Relaxed structures from a DFT study of the etch step *NbF2 + *F → NbF3(g) (the Nb is an adatom, and takes F from the terrace) on Nb(110) with 0.8 F per nm² on its terrace

They can include metastable forms and reference structures, such as a clean host or a free molecule. Learned potentials proposed many of the starting structures, and made any amorphous part.

A slab (3 F and 65 Nb atoms), relaxed in r2SCAN+rVV10 with the first 32 atoms held:
68
Lattice="11.4108 0 0 -3.8036 10.7582 0 0 0 22.5" pbc="T T F"
Nb 0.951 1.345 6
Nb 3.804 1.345 6
Nb 6.656 1.345 6
Nb 9.509 1.345 6
Nb 0 4.034 6
Nb 2.853 4.034 6
Nb 5.705 4.034 6
Nb 8.558 4.034 6
Nb -0.951 6.724 6
Nb 1.902 6.724 6
Nb 4.755 6.724 6
Nb 7.607 6.724 6
Nb -1.902 9.413 6
Nb 0.951 9.413 6
Nb 3.804 9.413 6
Nb 6.656 9.413 6
Nb 0 0 8.329
Nb 2.853 0 8.329
Nb 5.705 0 8.329
Nb 8.558 0 8.329
Nb -0.951 2.69 8.329
Nb 1.902 2.69 8.329
Nb 4.755 2.69 8.329
Nb 7.607 2.69 8.329
Nb -1.902 5.379 8.329
Nb 0.951 5.379 8.329
Nb 3.804 5.379 8.329
Nb 6.656 5.379 8.329
Nb -2.853 8.069 8.329
Nb 0 8.069 8.329
Nb 2.853 8.069 8.329
Nb 5.705 8.069 8.329
Nb 3.814 1.342 10.638
Nb 6.672 1.344 10.645
Nb 9.522 1.347 10.634
Nb 1.893 6.708 10.607
Nb 7.595 6.737 10.634
Nb 3.821 9.429 10.632
Nb 6.66 9.417 10.647
Nb 0.95 1.345 10.663
Nb -0.003 4.034 10.676
Nb 2.867 4.022 10.689
Nb 5.703 4.032 10.694
Nb 8.549 4.048 10.66
Nb -0.967 6.747 10.707
Nb 4.761 6.706 10.672
Nb -1.901 9.416 10.69
Nb 0.931 9.418 10.672
Nb 2.875 8.096 12.768
Nb 2.828 0.043 12.901
Nb 5.693 0.023 12.873
Nb 8.612 0.016 12.914
Nb 11.364 0.039 12.929
Nb 1.993 2.623 12.854
Nb 4.836 2.602 12.914
Nb 7.662 2.654 12.882
Nb 6.69 5.377 12.91
Nb 9.38 5.47 12.887
Nb 5.719 8.079 12.886
Nb 8.455 8.121 12.913
Nb 10.452 2.697 12.965
Nb 0.964 5.367 12.952
Nb 3.853 5.326 13.157
Nb -0.041 8.125 13.16
F -0.606 4.435 14.259
Nb 2.037 6.869 14.857
F 3.643 5.675 15.259
F 0.317 7.888 15.258

A slab (3 F and 65 Nb atoms), relaxed in r2SCAN+rVV10 with the first 32 atoms held:
68
Lattice="11.4108 0 0 -3.8036 10.7582 0 0 0 22.5" pbc="T T F"
Nb 0.951 1.345 6
Nb 3.804 1.345 6
Nb 6.656 1.345 6
Nb 9.509 1.345 6
Nb 0 4.034 6
Nb 2.853 4.034 6
Nb 5.705 4.034 6
Nb 8.558 4.034 6
Nb -0.951 6.724 6
Nb 1.902 6.724 6
Nb 4.755 6.724 6
Nb 7.607 6.724 6
Nb -1.902 9.413 6
Nb 0.951 9.413 6
Nb 3.804 9.413 6
Nb 6.656 9.413 6
Nb 0 0 8.329
Nb 2.853 0 8.329
Nb 5.705 0 8.329
Nb 8.558 0 8.329
Nb -0.951 2.69 8.329
Nb 1.902 2.69 8.329
Nb 4.755 2.69 8.329
Nb 7.607 2.69 8.329
Nb -1.902 5.379 8.329
Nb 0.951 5.379 8.329
Nb 3.804 5.379 8.329
Nb 6.656 5.379 8.329
Nb -2.853 8.069 8.329
Nb 0 8.069 8.329
Nb 2.853 8.069 8.329
Nb 5.705 8.069 8.329
Nb 2.833 3.999 10.647
Nb 5.687 3.993 10.637
Nb -0.967 6.746 10.649
Nb 4.768 6.764 10.628
Nb 7.628 6.773 10.626
Nb -1.908 9.432 10.638
Nb 0.959 1.33 10.655
Nb 3.814 1.342 10.712
Nb 6.673 1.326 10.709
Nb 9.507 1.33 10.66
Nb 0.001 4.032 10.654
Nb 8.581 4.021 10.651
Nb 1.863 6.746 10.659
Nb 0.966 9.427 10.671
Nb 3.813 9.409 10.685
Nb 6.656 9.407 10.677
Nb 6.718 5.361 12.743
Nb 3.709 5.427 12.768
Nb -0.935 2.664 12.902
Nb 1.87 2.741 12.872
Nb 7.68 2.652 12.897
Nb -1.805 5.367 12.914
Nb 0.819 5.431 12.925
Nb -0.037 8.122 12.871
Nb 2.814 8.1 12.93
Nb 8.528 8.113 12.899
Nb 4.803 10.723 12.921
Nb 7.61 10.733 12.9
Nb 2.859 0.047 12.971
Nb 1.978 10.705 12.956
Nb 4.797 2.79 13.204
Nb 5.719 7.961 13.153
F 4.343 0.907 14.355
Nb 5.25 5.384 14.864
F 5.4 7.379 15.237
F 5.12 3.399 15.274

A slab (3 F and 65 Nb atoms), relaxed in r2SCAN+rVV10 with the first 32 atoms held:
68
Lattice="11.4108 0 0 -3.8036 10.7582 0 0 0 22.5" pbc="T T F"
Nb 0.951 1.345 6
Nb 3.804 1.345 6
Nb 6.656 1.345 6
Nb 9.509 1.345 6
Nb 0 4.034 6
Nb 2.853 4.034 6
Nb 5.705 4.034 6
Nb 8.558 4.034 6
Nb -0.951 6.724 6
Nb 1.902 6.724 6
Nb 4.755 6.724 6
Nb 7.607 6.724 6
Nb -1.902 9.413 6
Nb 0.951 9.413 6
Nb 3.804 9.413 6
Nb 6.656 9.413 6
Nb 0 0 8.329
Nb 2.853 0 8.329
Nb 5.705 0 8.329
Nb 8.558 0 8.329
Nb -0.951 2.69 8.329
Nb 1.902 2.69 8.329
Nb 4.755 2.69 8.329
Nb 7.607 2.69 8.329
Nb -1.902 5.379 8.329
Nb 0.951 5.379 8.329
Nb 3.804 5.379 8.329
Nb 6.656 5.379 8.329
Nb -2.853 8.069 8.329
Nb 0 8.069 8.329
Nb 2.853 8.069 8.329
Nb 5.705 8.069 8.329
Nb 3.808 1.332 10.642
Nb 6.662 1.341 10.644
Nb 9.51 1.354 10.629
Nb 8.573 4.03 10.647
Nb 1.902 6.719 10.611
Nb 3.815 9.432 10.637
Nb 6.636 9.432 10.641
Nb 0.951 1.354 10.656
Nb -0.008 4.035 10.658
Nb 2.884 4.019 10.669
Nb 5.721 4.021 10.675
Nb -0.973 6.744 10.709
Nb 4.78 6.699 10.673
Nb 7.604 6.731 10.659
Nb -1.927 9.426 10.708
Nb 0.928 9.403 10.705
Nb 1.005 5.363 12.825
Nb 2.903 8.083 12.786
Nb 5.683 0.007 12.876
Nb 2.787 0.062 12.887
Nb 8.537 0.054 12.925
Nb 11.314 0.078 12.923
Nb 4.834 2.599 12.905
Nb -0.945 2.694 12.934
Nb 1.962 2.659 12.879
Nb 7.7 2.667 12.904
Nb 6.726 5.326 12.853
Nb 5.716 8.09 12.885
Nb 8.369 8.175 12.935
Nb -1.906 5.398 12.969
Nb 3.901 5.299 13.129
Nb -0.041 8.076 13.186
F -1.76 7.078 14.327
Nb 2.032 6.771 14.842
F 3.626 5.571 15.233
F 0.457 7.936 15.296

A molecule (3 F and 1 Nb atoms), relaxed in r2SCAN+rVV10:
4
pbc="F F F"
Nb -0.027 0.066 0.005
F -0.861 1.713 0.128
F 1.81 -0.228 0.119
F -0.922 -1.55 -0.252

A molecule (3 F and 1 Nb atoms, net moment 2 μB), relaxed in r2SCAN+rVV10:
4
pbc="F F F"
Nb -0.05 0.106 0.009
F -0.892 1.759 0.142
F 1.786 -0.285 0.107
F -0.844 -1.579 -0.258

A slab (3 F and 65 Nb atoms), relaxed in r2SCAN+rVV10 with the first 32 atoms held:
68
Lattice="11.4108 0 0 -3.8036 10.7582 0 0 0 22.5" pbc="T T F"
Nb 0.951 1.345 6
Nb 3.804 1.345 6
Nb 6.656 1.345 6
Nb 9.509 1.345 6
Nb 0 4.034 6
Nb 2.853 4.034 6
Nb 5.705 4.034 6
Nb 8.558 4.034 6
Nb -0.951 6.724 6
Nb 1.902 6.724 6
Nb 4.755 6.724 6
Nb 7.607 6.724 6
Nb -1.902 9.413 6
Nb 0.951 9.413 6
Nb 3.804 9.413 6
Nb 6.656 9.413 6
Nb 0 0 8.329
Nb 2.853 0 8.329
Nb 5.705 0 8.329
Nb 8.558 0 8.329
Nb -0.951 2.69 8.329
Nb 1.902 2.69 8.329
Nb 4.755 2.69 8.329
Nb 7.607 2.69 8.329
Nb -1.902 5.379 8.329
Nb 0.951 5.379 8.329
Nb 3.804 5.379 8.329
Nb 6.656 5.379 8.329
Nb -2.853 8.069 8.329
Nb 0 8.069 8.329
Nb 2.853 8.069 8.329
Nb 5.705 8.069 8.329
Nb 0.014 4.044 10.643
Nb 5.691 4.014 10.645
Nb 7.607 6.724 10.621
Nb -1.907 9.406 10.636
Nb 3.808 9.43 10.643
Nb 6.665 1.345 10.71
Nb 0.947 1.351 10.651
Nb 3.809 1.352 10.676
Nb 9.508 1.353 10.696
Nb 2.85 4.042 10.711
Nb 8.579 4.011 10.663
Nb -0.946 6.725 10.652
Nb 1.909 6.726 10.696
Nb 4.726 6.735 10.664
Nb 0.958 9.412 10.65
Nb 6.655 9.419 10.652
Nb 1.853 2.726 12.85
Nb 6.673 5.402 12.752
Nb 1.953 10.723 12.849
Nb -0.87 2.676 12.899
Nb -1.867 5.365 12.869
Nb 0.874 5.436 12.925
Nb -0.057 8.1 12.911
Nb 2.814 8.14 12.899
Nb 5.682 8.096 12.869
Nb 8.549 8.057 12.922
Nb -3.755 10.715 12.912
Nb -0.974 10.726 12.853
Nb 4.834 10.704 12.924
Nb 4.771 2.713 12.999
Nb 7.684 2.694 13.162
Nb 3.783 5.452 13.163
Nb 5.845 4.231 14.948
F 4.669 2.567 15.157
F 7.408 2.954 15.267
F 4.121 5.279 15.268

A slab (3 F and 65 Nb atoms), relaxed in r2SCAN+rVV10 with the first 32 atoms held:
68
Lattice="11.4108 0 0 -3.8036 10.7582 0 0 0 22.5" pbc="T T F"
Nb 0.951 1.345 6
Nb 3.804 1.345 6
Nb 6.656 1.345 6
Nb 9.509 1.345 6
Nb 0 4.034 6
Nb 2.853 4.034 6
Nb 5.705 4.034 6
Nb 8.558 4.034 6
Nb -0.951 6.724 6
Nb 1.902 6.724 6
Nb 4.755 6.724 6
Nb 7.607 6.724 6
Nb -1.902 9.413 6
Nb 0.951 9.413 6
Nb 3.804 9.413 6
Nb 6.656 9.413 6
Nb 0 0 8.329
Nb 2.853 0 8.329
Nb 5.705 0 8.329
Nb 8.558 0 8.329
Nb -0.951 2.69 8.329
Nb 1.902 2.69 8.329
Nb 4.755 2.69 8.329
Nb 7.607 2.69 8.329
Nb -1.902 5.379 8.329
Nb 0.951 5.379 8.329
Nb 3.804 5.379 8.329
Nb 6.656 5.379 8.329
Nb -2.853 8.069 8.329
Nb 0 8.069 8.329
Nb 2.853 8.069 8.329
Nb 5.705 8.069 8.329
Nb 5.649 3.985 10.601
Nb 4.721 6.746 10.638
Nb 7.667 6.796 10.563
Nb 3.796 1.349 10.664
Nb 6.647 1.343 10.686
Nb 9.514 1.333 10.685
Nb 0.953 1.367 10.669
Nb -0.002 4.045 10.697
Nb 8.581 4.007 10.66
Nb 2.843 4.05 10.708
Nb -0.934 6.694 10.703
Nb 1.901 6.702 10.686
Nb -1.9 9.404 10.66
Nb 0.948 9.387 10.662
Nb 3.791 9.419 10.653
Nb 6.657 9.427 10.656
Nb 6.706 5.5 12.554
Nb 1.88 10.724 12.838
Nb 2.842 0.01 12.892
Nb -0.946 2.677 12.915
Nb 1.942 2.705 12.888
Nb -0.046 8.037 12.899
Nb 2.824 8.045 12.901
Nb 5.636 8.132 12.889
Nb 8.538 8.067 12.939
Nb -3.749 10.726 12.898
Nb 4.793 10.704 12.922
Nb 4.767 2.728 12.972
Nb 7.653 2.664 12.967
Nb 0.948 5.38 12.953
Nb 9.469 5.326 13.172
Nb 3.877 5.393 13.18
F 6.165 2.818 14.745
Nb 6.799 4.837 14.824
F 4.683 4.866 15.117
F 8.657 5.464 15.277

A slab (3 F and 65 Nb atoms), relaxed in r2SCAN+rVV10 with the first 32 atoms held:
68
Lattice="11.4108 0 0 -3.8036 10.7582 0 0 0 22.5" pbc="T T F"
Nb 0.951 1.345 6
Nb 3.804 1.345 6
Nb 6.656 1.345 6
Nb 9.509 1.345 6
Nb 0 4.034 6
Nb 2.853 4.034 6
Nb 5.705 4.034 6
Nb 8.558 4.034 6
Nb -0.951 6.724 6
Nb 1.902 6.724 6
Nb 4.755 6.724 6
Nb 7.607 6.724 6
Nb -1.902 9.413 6
Nb 0.951 9.413 6
Nb 3.804 9.413 6
Nb 6.656 9.413 6
Nb 0 0 8.329
Nb 2.853 0 8.329
Nb 5.705 0 8.329
Nb 8.558 0 8.329
Nb -0.951 2.69 8.329
Nb 1.902 2.69 8.329
Nb 4.755 2.69 8.329
Nb 7.607 2.69 8.329
Nb -1.902 5.379 8.329
Nb 0.951 5.379 8.329
Nb 3.804 5.379 8.329
Nb 6.656 5.379 8.329
Nb -2.853 8.069 8.329
Nb 0 8.069 8.329
Nb 2.853 8.069 8.329
Nb 5.705 8.069 8.329
Nb 5.655 3.982 10.615
Nb 4.715 6.752 10.639
Nb 7.662 6.781 10.58
Nb 6.65 1.331 10.689
Nb 9.524 1.326 10.683
Nb 0.953 1.36 10.661
Nb 3.799 1.354 10.684
Nb -0.003 4.046 10.692
Nb 8.586 4.018 10.651
Nb 2.834 4.053 10.703
Nb -0.941 6.703 10.696
Nb 1.893 6.713 10.672
Nb -1.893 9.401 10.654
Nb 0.942 9.398 10.654
Nb 3.794 9.421 10.656
Nb 6.665 9.417 10.656
Nb 6.693 5.497 12.583
Nb 2.86 0.017 12.899
Nb 7.68 2.649 12.933
Nb -0.926 2.661 12.905
Nb 1.898 2.697 12.889
Nb 0.951 5.397 12.947
Nb 8.553 8.048 12.938
Nb -0.045 8.05 12.896
Nb 2.811 8.07 12.905
Nb 5.634 8.145 12.908
Nb -3.732 10.718 12.897
Nb 1.868 10.719 12.86
Nb 4.833 10.67 12.93
Nb 4.758 2.748 13.042
Nb 3.788 5.418 13.043
Nb 9.451 5.333 13.173
F 6.401 2.544 14.752
F 4.693 4.288 14.784
Nb 6.886 4.622 14.804
F 8.711 5.313 15.296
